Relaxed structures: PtAuGa2

Films of PtAuGa2 were cut with (010) or (110) faces. Each has the bulk's composition, and bare surfaces. Indices refer to the conventional cell of the ordered crystal (Pmc21). The in-plane lattice was held at the bulk's, and all atoms relaxed.

PtAuGa2 (Pmc21), relaxed in r2SCAN:
{"group": "Pmc2_1", "cell": {"a": 3.586, "b": 6.388, "c": 5.848}, "sites": [["Au", "2b", 0.5, 0.4429, 0.991], ["Ga", "2a", 0, 0.31, 0.6676], ["Ga", "2b", 0.5, 0.156, 0.3072], ["Pt", "2a", 0, 0.0626, 0.9995]]}

PtAuGa2 (Pmc21), relaxed in PBEsol:
{"group": "Pmc2_1", "cell": {"a": 3.565, "b": 6.333, "c": 5.836}, "sites": [["Au", "2b", 0.5, 0.44, 0.9883], ["Ga", "2a", 0, 0.3112, 0.6656], ["Ga", "2b", 0.5, 0.1561, 0.3097], ["Pt", "2a", 0, 0.0655, 0.0016]]}

The (010) surface of PtAuGa2 (Pmc21), 12.7 Å film, relaxed in r2SCAN:
16
Lattice="5.8468 0 0 0 3.5864 0 0 0 24.9034" pbc="T T F"
Au 2.582 1.793 6.766
Ga 0.86 0 7.171
Ga 4.786 1.793 8.203
Pt 2.97 0 8.919
Pt 0.083 0 9.623
Ga 1.848 1.793 10.288
Ga 4.002 0 11.242
Au 0.004 1.793 12.101
Au 2.928 1.793 12.802
Ga 1.079 0 13.661
Ga 4.772 1.793 14.616
Pt 3.006 0 15.281
Pt 0.046 0 15.985
Ga 1.862 1.793 16.7
Ga 3.783 0 17.732
Au 5.505 1.793 18.138

The (010) surface of PtAuGa2 (Pmc21), 12.7 Å film, relaxed in PBEsol:
16
Lattice="5.8363 0 0 0 3.5646 0 0 0 24.9034" pbc="T T F"
Au 2.571 1.782 6.81
Ga 0.847 0 7.211
Ga 4.783 1.782 8.241
Pt 2.975 0 8.923
Pt 0.094 0 9.668
Ga 1.863 1.782 10.308
Ga 3.98 0 11.258
Au 5.828 1.782 12.084
Au 2.91 1.782 12.819
Ga 1.062 0 13.645
Ga 4.781 1.782 14.595
Pt 3.012 0 15.235
Pt 0.057 0 15.98
Ga 1.865 1.782 16.662
Ga 3.765 0 17.693
Au 5.489 1.782 18.093

The (110) surface of PtAuGa2 (Pmc21), 9.3 Å film, relaxed in r2SCAN:
24
Lattice="5.8468 0 0 0 7.326 0 0 0 21.35" pbc="T T F"
Ga 1.874 7.318 6.826
Ga 1.043 3.563 6.865
Pt 2.932 2.145 7.523
Au 5.814 5.768 7.49
Pt 0.026 1.439 7.562
Au 2.947 5.103 7.6
Ga 4.03 0.025 8.351
Ga 4.736 3.505 8.574
Ga 1.606 1.772 9.615
Ga 0.886 5.284 9.887
Pt 2.838 3.863 10.47
Au 2.817 6.876 10.605
Au 5.74 0.178 10.745
Pt 5.761 3.19 10.88
Ga 3.809 1.77 11.463
Ga 4.529 5.282 11.735
Ga 1.812 3.549 12.776
Ga 1.107 7.029 12.999
Au 0.023 1.951 13.751
Pt 0.009 4.908 13.827
Pt 2.95 5.615 13.788
Au 2.891 1.286 13.86
Ga 3.966 3.491 14.485
Ga 4.798 7.062 14.524

The (110) surface of PtAuGa2 (Pmc21), 9.3 Å film, relaxed in PBEsol:
24
Lattice="5.8363 0 0 0 7.2678 0 0 0 21.35" pbc="T T F"
Ga 1.03 3.54 6.877
Ga 1.877 7.253 6.854
Pt 2.935 2.137 7.532
Au 5.77 5.739 7.484
Pt 0.016 1.419 7.598
Au 2.921 5.064 7.693
Ga 4.007 0.034 8.436
Ga 4.744 3.478 8.605
Ga 1.633 1.753 9.619
Ga 0.901 5.234 9.84
Pt 2.862 3.836 10.449
Au 5.714 0.184 10.67
Au 2.796 6.814 10.68
Pt 5.78 3.162 10.901
Ga 3.819 1.764 11.51
Ga 4.551 5.244 11.731
Ga 1.826 3.52 12.745
Ga 1.089 6.964 12.914
Au 0.003 1.934 13.657
Pt 0.016 4.861 13.818
Pt 2.935 5.579 13.752
Au 2.852 1.259 13.866
Ga 3.948 3.458 14.473
Ga 4.796 7.013 14.496
